Relaxed structures from a DFT study of BCl3 adsorbed on Si(111), with one CH3 on each top Si atom

They can include metastable forms and reference structures, such as a clean host or a free molecule. Learned potentials proposed many of the starting structures, and made any amorphous part.

A slab (BC9Cl3H36Si54), relaxed in r2SCAN+rVV10 with the first 27 atoms held:
103
Lattice="11.531 0 0 -5.7655 9.9862 0 0 0 32" pbc="T T F"
H 1.919 1.111 5
H 5.762 1.111 5
H 9.606 1.111 5
H -0.003 4.44 5
H 3.841 4.44 5
H 7.684 4.44 5
H -1.925 7.769 5
H 1.919 7.769 5
H 5.762 7.769 5
Si 1.922 1.11 6.495
Si 5.766 1.11 6.495
Si 9.609 1.11 6.495
Si 0 4.438 6.495
Si 3.844 4.438 6.495
Si 7.687 4.438 6.495
Si -1.922 7.767 6.495
Si 1.922 7.767 6.495
Si 5.766 7.767 6.495
Si 0 0 7.28
Si 3.844 0 7.28
Si 7.687 0 7.28
Si -1.922 3.329 7.28
Si 1.922 3.329 7.28
Si 5.766 3.329 7.28
Si -3.844 6.657 7.28
Si 0 6.657 7.28
Si 3.844 6.657 7.28
Si 0 0 9.629
Si 3.845 0 9.628
Si 7.686 0.001 9.628
Si -1.922 3.328 9.629
Si 1.921 3.329 9.63
Si 5.764 3.327 9.628
Si -3.844 6.657 9.628
Si -0.001 6.657 9.629
Si 3.843 6.657 9.629
Si 0 2.219 10.416
Si 3.843 2.218 10.416
Si 7.687 2.219 10.416
Si -1.922 5.547 10.415
Si 1.921 5.548 10.415
Si 5.765 5.545 10.41
Si -3.842 8.877 10.411
Si 0.001 8.876 10.416
Si 3.842 8.877 10.411
Si 0 2.218 12.766
Si 3.842 2.215 12.767
Si 7.686 2.22 12.767
Si -1.922 5.546 12.766
Si 1.921 5.546 12.766
Si 5.764 5.542 12.758
Si -3.84 8.876 12.759
Si 0.002 8.875 12.767
Si 3.84 8.878 12.759
Si 5.765 7.765 13.531
Si 1.92 1.105 13.559
Si 5.765 1.108 13.558
Si 9.608 1.109 13.556
Si 0 4.436 13.557
Si 3.842 4.435 13.554
Si 7.686 4.439 13.559
Si -1.92 7.765 13.555
Si 1.924 7.765 13.559
C 5.767 7.763 15.435
C 1.919 1.098 15.466
C 5.767 1.109 15.464
C 9.612 1.105 15.462
C 0.001 4.438 15.463
C 3.846 4.439 15.459
C 7.682 4.446 15.466
C -1.923 7.766 15.46
C 1.933 7.768 15.466
H 10.221 0.287 15.849
H 4.247 5.377 15.846
H 6.388 6.952 15.819
H -2.936 7.647 15.849
H 4.755 7.63 15.821
H 6.159 8.706 15.823
H 2.521 0.274 15.855
H 6.373 0.29 15.855
H 0.907 0.987 15.858
H 4.754 0.994 15.856
H 8.601 0.985 15.855
H 2.33 2.029 15.86
H 6.173 2.044 15.854
H 10.017 2.04 15.854
H 0.607 3.618 15.854
H 4.458 3.626 15.853
H 8.283 3.624 15.861
H -1.011 4.324 15.855
H 2.835 4.32 15.853
H 6.668 4.337 15.856
H 0.409 5.372 15.853
H 8.092 5.379 15.857
H -1.315 6.95 15.854
H 2.536 6.947 15.858
H 0.922 7.659 15.862
H -1.522 8.703 15.852
H 2.347 8.701 15.854
Cl 5.254 6.042 18.697
B 5.764 7.707 18.698
Cl -4.07 8.097 18.714
Cl 4.577 8.98 18.719

A slab (BC9Cl3H36Si54), relaxed in r2SCAN+rVV10 with the first 27 atoms held:
103
Lattice="11.531 0 0 -5.7655 9.9862 0 0 0 32" pbc="T T F"
H 1.919 1.111 5
H 5.762 1.111 5
H 9.606 1.111 5
H -0.003 4.44 5
H 3.841 4.44 5
H 7.684 4.44 5
H -1.925 7.769 5
H 1.919 7.769 5
H 5.762 7.769 5
Si 1.922 1.11 6.495
Si 5.766 1.11 6.495
Si 9.609 1.11 6.495
Si 0 4.438 6.495
Si 3.844 4.438 6.495
Si 7.687 4.438 6.495
Si -1.922 7.767 6.495
Si 1.922 7.767 6.495
Si 5.766 7.767 6.495
Si 0 0 7.28
Si 3.844 0 7.28
Si 7.687 0 7.28
Si -1.922 3.329 7.28
Si 1.922 3.329 7.28
Si 5.766 3.329 7.28
Si -3.844 6.657 7.28
Si 0 6.657 7.28
Si 3.844 6.657 7.28
Si -0.001 0.001 9.629
Si 3.843 0.001 9.629
Si 7.686 0 9.628
Si -1.922 3.329 9.629
Si 1.921 3.33 9.629
Si 5.764 3.33 9.628
Si -3.844 6.659 9.629
Si 0.001 6.659 9.628
Si 3.842 6.66 9.628
Si 0 2.22 10.415
Si 3.843 2.22 10.415
Si 7.687 2.219 10.411
Si -1.921 5.549 10.411
Si 1.922 5.548 10.416
Si 5.763 5.55 10.41
Si -3.844 8.878 10.415
Si -0.001 8.877 10.416
Si 3.843 8.879 10.416
Si -0.001 2.22 12.766
Si 3.843 2.22 12.766
Si 7.685 2.216 12.759
Si -1.919 5.55 12.759
Si 1.923 5.548 12.768
Si 5.761 5.552 12.758
Si -3.844 8.878 12.765
Si -0.003 8.875 12.767
Si 3.841 8.88 12.766
Si 7.686 4.439 13.531
Si 1.921 1.11 13.557
Si 5.764 1.109 13.555
Si 9.607 1.113 13.559
Si 0.001 4.439 13.556
Si 3.846 4.438 13.559
Si -1.924 7.765 13.559
Si 1.921 7.767 13.558
Si 5.764 7.77 13.553
C 7.685 4.444 15.436
C 1.923 1.112 15.463
C 5.769 1.115 15.46
C 9.603 1.121 15.466
C -0.003 4.441 15.462
C 3.856 4.443 15.466
C -1.924 7.76 15.466
C 1.924 7.77 15.464
C 5.768 7.769 15.458
H 6.173 2.052 15.846
H 8.304 3.634 15.826
H 6.672 4.314 15.82
H 8.078 5.388 15.819
H 6.381 6.954 15.845
H 6.17 8.705 15.849
H 2.529 0.293 15.854
H 6.379 0.3 15.854
H 10.205 0.301 15.862
H 0.911 0.999 15.855
H 4.758 0.999 15.855
H 8.589 1.012 15.856
H 2.332 2.047 15.852
H 10.012 2.055 15.855
H 0.605 3.625 15.856
H 4.46 3.622 15.858
H -1.016 4.323 15.85
H 2.845 4.333 15.863
H 0.399 5.378 15.852
H 4.269 5.376 15.854
H -1.323 6.936 15.855
H 2.531 6.951 15.855
H 4.758 7.645 15.853
H -2.937 7.65 15.859
H 0.912 7.655 15.856
H -1.512 8.691 15.859
H 2.331 8.705 15.853
Cl 7.064 2.852 18.721
B 7.618 4.502 18.701
Cl -2.207 4.848 18.723
Cl 6.465 5.806 18.692

A slab (BC9Cl3H36Si54), relaxed in r2SCAN+rVV10 with the first 27 atoms held:
103
Lattice="11.531 0 0 -5.7655 9.9862 0 0 0 32" pbc="T T F"
H 1.919 1.111 5
H 5.762 1.111 5
H 9.606 1.111 5
H -0.003 4.44 5
H 3.841 4.44 5
H 7.684 4.44 5
H -1.925 7.769 5
H 1.919 7.769 5
H 5.762 7.769 5
Si 1.922 1.11 6.495
Si 5.766 1.11 6.495
Si 9.609 1.11 6.495
Si 0 4.438 6.495
Si 3.844 4.438 6.495
Si 7.687 4.438 6.495
Si -1.922 7.767 6.495
Si 1.922 7.767 6.495
Si 5.766 7.767 6.495
Si 0 0 7.28
Si 3.844 0 7.28
Si 7.687 0 7.28
Si -1.922 3.329 7.28
Si 1.922 3.329 7.28
Si 5.766 3.329 7.28
Si -3.844 6.657 7.28
Si 0 6.657 7.28
Si 3.844 6.657 7.28
Si -0.001 0 9.629
Si 7.687 0 9.629
Si -1.922 3.329 9.629
Si 1.921 3.329 9.628
Si 5.766 3.329 9.629
Si -3.843 6.658 9.628
Si -0.002 6.659 9.628
Si 3.843 6.658 9.628
Si -1.923 9.985 9.628
Si 0 2.219 10.415
Si 3.844 2.217 10.41
Si 7.687 2.219 10.415
Si -1.921 5.548 10.416
Si 1.92 5.549 10.411
Si 5.767 5.549 10.411
Si -3.844 8.876 10.416
Si 0 8.878 10.416
Si 3.844 8.877 10.415
Si -0.001 2.219 12.766
Si 3.842 2.214 12.758
Si 7.687 2.218 12.766
Si -1.92 5.547 12.767
Si 5.769 5.548 12.759
Si 1.918 5.55 12.758
Si -3.845 8.874 12.767
Si -0.001 8.878 12.767
Si 3.843 8.876 12.766
Si 3.844 4.437 13.531
Si 1.921 1.107 13.554
Si 5.765 1.111 13.559
Si 9.609 1.109 13.557
Si 0.003 4.437 13.559
Si 7.689 4.437 13.555
Si -1.922 7.766 13.558
Si 1.921 7.768 13.555
Si 5.764 7.764 13.559
C 3.845 4.439 15.435
C 1.925 1.113 15.46
C 5.76 1.119 15.466
C 9.611 1.11 15.463
C 0.013 4.441 15.466
C 7.686 4.439 15.46
C -1.92 7.768 15.464
C 1.925 7.765 15.46
C 5.763 7.757 15.466
H 2.328 2.051 15.846
H 4.467 3.628 15.821
H 2.833 4.306 15.822
H 6.674 4.32 15.849
H 4.237 5.382 15.82
H 2.535 6.948 15.848
H 2.537 0.299 15.853
H 6.362 0.299 15.862
H 10.216 0.291 15.854
H 0.914 0.994 15.855
H 4.747 1.009 15.856
H 8.599 0.997 15.855
H 10.02 2.045 15.852
H 6.17 2.053 15.856
H 0.616 3.619 15.858
H 8.294 3.622 15.854
H -0.999 4.332 15.863
H 0.426 5.374 15.854
H 8.087 5.376 15.852
H -1.314 6.948 15.855
H 6.365 6.933 15.855
H 0.914 7.644 15.854
H 4.751 7.646 15.858
H -2.933 7.653 15.856
H -1.512 8.702 15.853
H 2.329 8.7 15.853
H 6.175 8.688 15.86
Cl 3.316 2.771 18.706
B 3.845 4.43 18.696
Cl 5.546 4.801 18.709
Cl 2.673 5.717 18.709

A slab (BC9Cl3H36Si54), relaxed in r2SCAN+rVV10 with the first 27 atoms held:
103
Lattice="11.531 0 0 -5.7655 9.9862 0 0 0 32" pbc="T T F"
H 1.919 1.111 5
H 5.762 1.111 5
H 9.606 1.111 5
H -0.003 4.44 5
H 3.841 4.44 5
H 7.684 4.44 5
H -1.925 7.769 5
H 1.919 7.769 5
H 5.762 7.769 5
Si 1.922 1.11 6.495
Si 5.766 1.11 6.495
Si 9.609 1.11 6.495
Si 0 4.438 6.495
Si 3.844 4.438 6.495
Si 7.687 4.438 6.495
Si -1.922 7.767 6.495
Si 1.922 7.767 6.495
Si 5.766 7.767 6.495
Si 0 0 7.28
Si 3.844 0 7.28
Si 7.687 0 7.28
Si -1.922 3.329 7.28
Si 1.922 3.329 7.28
Si 5.766 3.329 7.28
Si -3.844 6.657 7.28
Si 0 6.657 7.28
Si 3.844 6.657 7.28
Si -0.001 0 9.628
Si 3.844 0 9.628
Si 7.687 0 9.629
Si -1.923 3.33 9.628
Si 1.922 3.33 9.629
Si 5.767 3.329 9.628
Si 0 6.658 9.629
Si 3.843 6.658 9.629
Si 7.686 6.656 9.628
Si -0.001 2.22 10.41
Si 3.845 2.22 10.41
Si 7.688 2.219 10.416
Si -1.922 5.549 10.416
Si 1.922 5.548 10.415
Si 5.765 5.547 10.416
Si -3.844 8.875 10.41
Si 0 8.876 10.415
Si 3.843 8.877 10.415
Si -0.004 2.221 12.758
Si 3.847 2.22 12.758
Si 7.69 2.218 12.767
Si -1.924 5.55 12.767
Si 1.922 5.547 12.766
Si 5.764 5.545 12.767
Si -3.845 8.872 12.758
Si 0 8.876 12.766
Si 3.843 8.876 12.766
Si 1.922 1.109 13.531
Si 5.767 1.109 13.554
Si 9.612 1.108 13.559
Si -0.001 4.439 13.554
Si 3.842 4.435 13.559
Si 7.688 4.437 13.558
Si -1.923 7.769 13.559
Si 1.922 7.766 13.557
Si 5.765 7.765 13.555
C 1.923 1.11 15.435
C 5.764 1.11 15.46
C 9.622 1.112 15.466
C 0.003 4.436 15.46
C 3.842 4.429 15.466
C 7.689 4.439 15.464
C -1.927 7.776 15.466
C 1.924 7.768 15.463
C 5.769 7.77 15.46
H 2.543 0.299 15.821
H 0.911 0.981 15.822
H 4.751 0.99 15.848
H 2.318 2.053 15.82
H 0.615 3.62 15.847
H 6.172 8.708 15.846
H 6.373 0.294 15.854
H 10.225 0.291 15.858
H 8.611 1.003 15.862
H 6.164 2.047 15.852
H 10.035 2.045 15.854
H 4.444 3.605 15.855
H 8.296 3.62 15.855
H -1.007 4.314 15.854
H 2.829 4.317 15.859
H 6.677 4.324 15.856
H 0.407 5.372 15.852
H 4.253 5.36 15.86
H 8.096 5.374 15.853
H 2.529 6.948 15.854
H -1.326 6.955 15.861
H 6.38 6.956 15.853
H -2.941 7.668 15.856
H 0.911 7.654 15.855
H 4.758 7.653 15.855
H -1.517 8.71 15.856
H 2.332 8.702 15.853
B 1.923 1.113 18.698
Cl 3.631 1.448 18.71
Cl 0.778 2.425 18.709
Cl -4.406 9.452 18.71

A slab (C9H36Si54), relaxed in r2SCAN+rVV10 with the first 27 atoms held:
99
Lattice="11.531 0 0 -5.7655 9.9862 0 0 0 28" pbc="T T F"
H 1.919 1.111 5
H 5.762 1.111 5
H 9.606 1.111 5
H -0.003 4.44 5
H 3.841 4.44 5
H 7.684 4.44 5
H -1.925 7.769 5
H 1.919 7.769 5
H 5.762 7.769 5
Si 1.922 1.11 6.495
Si 5.766 1.11 6.495
Si 9.609 1.11 6.495
Si 0 4.438 6.495
Si 3.844 4.438 6.495
Si 7.687 4.438 6.495
Si -1.922 7.767 6.495
Si 1.922 7.767 6.495
Si 5.766 7.767 6.495
Si 0 0 7.28
Si 3.844 0 7.28
Si 7.687 0 7.28
Si -1.922 3.329 7.28
Si 1.922 3.329 7.28
Si 5.766 3.329 7.28
Si -3.844 6.657 7.28
Si 0 6.657 7.28
Si 3.844 6.657 7.28
Si -0.001 0 9.629
Si 3.843 0 9.629
Si 7.687 0 9.629
Si -1.922 3.329 9.629
Si 1.921 3.329 9.629
Si 5.765 3.329 9.629
Si -3.844 6.658 9.629
Si 0 6.658 9.629
Si 3.843 6.658 9.629
Si 0 2.219 10.414
Si 3.844 2.219 10.414
Si 7.687 2.219 10.414
Si -1.922 5.548 10.414
Si 1.922 5.548 10.414
Si 5.765 5.548 10.414
Si -3.844 8.877 10.414
Si 0 8.877 10.414
Si 3.844 8.877 10.414
Si 0 2.218 12.763
Si 3.843 2.218 12.764
Si 7.687 2.218 12.764
Si -1.922 5.547 12.764
Si 1.922 5.547 12.764
Si 5.765 5.547 12.764
Si -3.844 8.876 12.764
Si 0 8.876 12.764
Si 3.843 8.876 12.764
Si 1.922 1.108 13.554
Si 5.766 1.108 13.554
Si 9.609 1.108 13.554
Si 0 4.437 13.554
Si 3.844 4.437 13.556
Si 7.687 4.437 13.554
Si -1.922 7.766 13.554
Si 1.922 7.766 13.554
Si 5.765 7.766 13.554
C 1.925 1.11 15.46
C 5.769 1.109 15.46
C 9.611 1.11 15.46
C 0 4.438 15.46
C 3.845 4.439 15.462
C 7.688 4.44 15.461
C -1.92 7.767 15.46
C 1.923 7.766 15.461
C 5.767 7.769 15.46
H 6.376 0.291 15.85
H 2.334 2.045 15.849
H 6.176 2.045 15.849
H 10.018 2.045 15.849
H 8.096 5.374 15.849
H -1.512 8.702 15.849
H 6.173 8.705 15.848
H 2.531 0.29 15.851
H 10.218 0.291 15.851
H 0.913 0.997 15.853
H 4.757 0.993 15.853
H 8.599 0.995 15.852
H 0.607 3.619 15.851
H 4.448 3.617 15.853
H 8.293 3.62 15.852
H -1.012 4.321 15.851
H 2.833 4.329 15.854
H 6.676 4.326 15.852
H 0.406 5.373 15.85
H 4.257 5.372 15.851
H -1.314 6.948 15.851
H 2.529 6.946 15.851
H 6.375 6.952 15.852
H -2.932 7.654 15.852
H 0.911 7.652 15.852
H 4.755 7.654 15.852
H 2.331 8.7 15.85
